Relaxed surfaces of BaAg4Al (P-6m2)

Miller indices refer to the conventional cell with roughly a = 6.1 Å, c = 4.3 Å. A slab's termination, or an adsorbate's site, needn't be the most stable one. Unless it was free, the lattice is the bulk crystal's, which may come from another functional.

A (10-10) slab (12 Ag, 3 Al and 3 Ba atoms), relaxed in r2SCAN with the first 6 atoms held:
18
Lattice="4.3668 0 0 0 5.9709 0 0 0 29.5891" pbc="T T F"
Ag 0 0 13.071
Ag 2.183 1.524 13.951
Ag 2.183 4.447 13.951
Al 0 2.985 14.795
Ba 0 0 16.518
Ag 2.183 2.985 16.483
Ag 0 2.985 8.165
Ag 2.183 1.471 8.844
Ag 2.183 4.5 8.844
Al 0 0 9.316
Ag 2.183 0 11.308
Ba 0 2.985 11.334
Ag 0 2.985 18.247
Ag 2.183 1.482 19.086
Ag 2.183 4.489 19.086
Al 0 0 19.965
Ag 2.183 0 21.505
Ba 0 2.985 21.741

A (10-10) slab (24 Ag, 6 Al and 6 Ba atoms), relaxed in r2SCAN with the first 16 atoms held:
36
Lattice="7.3973 0 0 2.2417 7.0495 0 0 0 31.3484" pbc="T T F"
Ba 0 0 13.107
Ag 3.699 0 13.071
Ag 1.121 3.525 13.071
Ba 4.82 3.525 13.107
Ag 2.41 1.762 14.83
Ag 7.229 5.287 14.83
Ag 4.928 0.899 15.71
Ag 7.288 2.625 15.71
Ag 2.351 4.424 15.71
Ag 4.711 6.15 15.71
Al 0 0 16.554
Al 4.82 3.525 16.554
Ag 6.108 1.762 18.242
Ag 3.531 5.287 18.242
Ba 2.41 1.762 18.277
Ba 7.229 5.287 18.277
Ag 3.532 5.287 8.138
Ba 7.229 5.287 8.084
Ag 0.231 0.21 9.786
Ag 4.59 3.315 9.785
Ag 2.208 4.496 10.541
Ag 4.854 6.078 10.54
Ag 4.991 0.744 10.565
Ag 7.226 2.782 10.563
Al 2.409 1.762 10.969
Al 7.229 5.288 11.47
Ag 7.396 0 19.903
Ag 4.823 3.525 20.36
Ag 4.913 0.796 20.749
Ag 4.726 6.255 20.74
Ag 7.45 2.613 20.911
Ag 2.19 4.432 20.899
Al 2.632 1.909 21.731
Al 7.003 5.134 21.73
Ba 2.242 7.043 23.242
Ag 5.939 7.045 23.183

A (11-21) slab (40 Ag, 10 Al and 10 Ba atoms), relaxed in r2SCAN with the first 14 atoms held:
60
Lattice="7.3973 0 0 -0.3361 14.7908 0 0 0 28.1226" pbc="T T F"
Ag 5.047 2.248 12.829
Ag 4.879 9.643 12.829
Ag 2.687 1.014 14.036
Ag 2.519 8.409 14.036
Ag 0.168 2.246 14.061
Ba 2.578 4.711 14.061
Ag 6.276 4.736 14.087
Al 4.988 7.176 14.061
Ag 0 9.641 14.061
Ba 2.41 12.107 14.061
Ag 6.108 12.132 14.087
Al 4.82 14.572 14.061
Ag 0.059 7.124 15.294
Ag -0.109 14.519 15.294
Ag -0.214 14.754 8.334
Ba 4.999 2.633 8.73
Ba 4.725 9.809 8.78
Ag 1.101 2.535 9.124
Al 0.227 5.049 9.105
Ag 2.146 7.262 9.249
Ag 1.088 9.864 9.246
Al -0.117 12.213 9.19
Ag 4.832 13.572 9.238
Ag 5.108 6.122 9.296
Ag 2.651 0.231 9.38
Ag 2.317 12.333 10.297
Ag 2.53 4.782 10.381
Al 2.705 2.292 11.463
Al 2.538 9.754 11.518
Ag 4.807 12.033 11.544
Ag 0.161 3.633 11.607
Ag 3.737 7.296 11.572
Ba -0.068 7.381 11.601
Ag 0.025 11.04 11.642
Ba -0.221 14.737 11.591
Ag 4.972 4.726 11.663
Ag 3.646 14.613 11.709
Ag 4.912 13.374 16.433
Ba 5.289 2.096 16.525
Ag 1.586 2.257 16.493
Ag 5.105 5.965 16.497
Ag 2.508 7.198 16.538
Ba 5.118 9.571 16.528
Ag 1.357 9.735 16.497
Ag 2.309 14.441 16.508
Al 0.16 4.748 16.591
Al 0.042 12.226 16.697
Ag 2.699 4.698 17.703
Ag 2.587 12.009 17.869
Ag 5.212 4.354 18.81
Ag 5.253 12.135 18.812
Ag 3.759 14.672 18.849
Ag 0.414 3.304 18.877
Ag 3.982 7.15 18.874
Al 2.583 9.559 18.932
Al 2.914 2.375 18.968
Ag 0.192 10.614 18.994
Ba 0.257 6.938 19.363
Ba 0.263 14.508 19.392
Ag 5.084 9.552 19.79

A (20-21) slab (40 Ag, 10 Al and 10 Ba atoms), relaxed in r2SCAN with the first 18 atoms held:
60
Lattice="10.5795 0 0 -3.3698 11.4564 0 0 0 26.9238" pbc="T T F"
Ag 1.92 3.677 11.608
Ag 0.235 9.405 11.608
Ba 7.21 2.121 12.35
Ba 5.525 7.849 12.35
Al 1.92 0.565 13.091
Al 0.235 6.293 13.091
Ag 8.187 5.52 13.431
Ag 6.502 11.248 13.431
Ag 3.722 2.619 13.477
Ag 2.862 5.542 13.477
Ag 2.037 8.347 13.477
Ag 1.178 11.27 13.477
Ag 5.525 4.737 13.833
Ag 3.84 10.465 13.833
Ba 0.235 3.181 14.574
Ba -1.45 8.909 14.574
Al 5.525 1.625 15.316
Al 3.84 7.353 15.316
Ba 6.875 11.346 7.858
Al 3.645 4.177 8.803
Al 2.079 9.962 8.78
Ag 1.094 3.202 9.013
Ag -0.682 9.376 8.998
Ag 6.119 3.3 9.149
Ag 7.054 0.568 9.188
Ag 5.174 6.287 9.154
Ag 4.523 9.04 9.182
Ag 8.834 2.754 9.429
Ag 7.228 8.17 9.439
Ba 1.538 6.694 9.723
Ba 3.541 1.032 10.01
Al 7.399 5.316 10.458
Al 5.52 10.947 10.92
Ag 0.11 1.534 11.178
Ag -2.437 10.221 11.164
Ag -0.732 4.483 11.313
Ag 4.595 4.474 11.274
Ag -1.552 7.296 11.326
Ag 2.879 10.165 11.291
Ag 1.046 6.532 15.538
Ag 2.911 0.868 15.588
Ag 7.339 3.597 15.573
Ag 6.464 6.68 15.572
Ag 8.217 0.858 15.68
Ag 5.711 9.463 15.661
Ag 0.286 0.103 15.955
Ag -1.655 5.7 16.283
Ba 2.186 10.002 16.925
Ba 4.271 4.333 17.216
Al 9.09 2.88 17.517
Al 7.529 8.245 17.528
Ag 1.208 2.015 17.747
Ag 0.514 4.738 17.739
Ag 6.677 1.783 17.849
Ag -0.416 7.69 17.752
Ag 4.956 7.871 17.835
Ag -1.315 10.407 17.752
Ag 2.375 6.899 17.867
Ag 3.942 1.157 18.095
Ba 6.117 11.153 19.011

A (11-20) slab (20 Ag, 5 Al and 5 Ba atoms), relaxed in r2SCAN:
30
Lattice="4.3668 0 0 0 10.3419 0 0 0 30.6655" pbc="T T F"
Ag 2.183 7.781 8.092
Ba 0 5.206 9.229
Al 0 8.738 9.283
Ag 2.183 10.325 9.507
Ag 0 1.615 9.592
Ag 2.183 2.673 10.875
Ag 2.183 7.779 10.879
Al 0 3.491 12.266
Ag 2.183 5.135 12.28
Ag 0 6.847 12.343
Ba 0 10.316 12.38
Ag 2.183 2.618 13.812
Ag 2.183 7.728 13.876
Ag 0 1.688 15.333
Ba 0 5.116 15.333
Al 0 8.57 15.333
Ag 2.183 10.274 15.333
Ag 2.183 7.728 16.789
Ag 2.183 2.618 16.854
Ag 0 6.847 18.322
Ba 0 10.316 18.286
Al 0 3.491 18.4
Ag 2.183 5.135 18.385
Ag 2.183 2.673 19.791
Ag 2.183 7.779 19.787
Ag 0 1.615 21.073
Ag 2.183 10.325 21.158
Ba 0 5.206 21.437
Al 0 8.738 21.383
Ag 2.183 7.781 22.573

A (21-31) slab (24 Ag, 6 Al and 6 Ba atoms), relaxed in r2SCAN with the first 15 atoms held:
36
Lattice="7.3973 0 0 2.7459 10.217 0 0 0 25.9149" pbc="T T F"
Ag 7.506 0.947 10.879
Ba 5.156 6.08 10.873
Ag 7.565 3.688 11.468
Ag 5.047 2.498 11.79
Al 2.578 1.295 12.062
Ag 4.035 9.138 12.626
Ag 2.687 3.987 12.663
Ba 7.733 9.12 12.657
Ag 2.746 6.728 13.252
Ag 7.624 5.538 13.574
Al 5.156 4.335 13.846
Ba 7.565 1.943 14.441
Ag 3.867 1.961 14.41
Ag 5.265 7.027 14.447
Ag 5.324 9.768 15.036
Ag 5.103 7.554 8.187
Ag 2.521 6.513 8.323
Al 7.424 5.605 8.452
Ba 2.446 2.951 8.856
Ag 6.213 3.253 9.145
Ag 7.613 8.161 9.229
Ag 5.039 0.659 9.708
Al 2.771 8.629 9.996
Ag 5.259 9.705 10.03
Ag 8.83 6.119 10.88
Ag 2.806 8.632 15.27
Al 7.681 7.41 15.636
Ag 7.832 10.161 16.202
Ag 6.521 5.091 16.254
Ba 2.752 5.068 16.424
Ag 5.153 2.693 16.707
Ag 2.576 1.462 17.011
Al 0.094 0.204 17.403
Ag 7.674 2.854 17.66
Ag 9.152 8.124 17.813
Ba 5.57 8.343 18.157
